Relaxed structures: InTiF4

Films of InTiF4 with (110) faces were cut to different thicknesses. Each has the bulk's composition, and bare surfaces. Indices refer to the conventional cell of the ordered crystal (P-43m). The in-plane lattice was held at the bulk's, and all atoms relaxed.

InTiF4 (P-43m), spin-polarized, relaxed in PBE (Quantum ESPRESSO):
{"group": "P-43m", "cell": {"a": 5.209}, "sites": [["F", "4e", 0.2073, 0.2073, 0.2073], ["In", "1b", 0.5, 0.5, 0.5], ["Ti", "1a", 0, 0, 0]]}

The (110) surface of InTiF4 (P-43m), 7.3 Å film, spin-polarized, relaxed in PBE (Quantum ESPRESSO) (doubtful: the cells may differ in a second way, such as a distortion that only some of them made, so their differences needn't come from the stated change):
12
Lattice="5.2086 0 0 0 7.3661 0 0 0 19.7308" pbc="T T F"
F 3.957 3.683 6.948
In 2.547 0 8.054
Ti 0.023 3.683 8.237
F 1.173 2.191 8.317
F 1.173 5.175 8.317
F 4.148 3.683 9.818
F 4.148 0 9.913
F 1.173 1.492 11.414
F 1.173 5.874 11.414
Ti 0.023 0 11.494
In 2.547 3.683 11.677
F 3.957 0 12.783
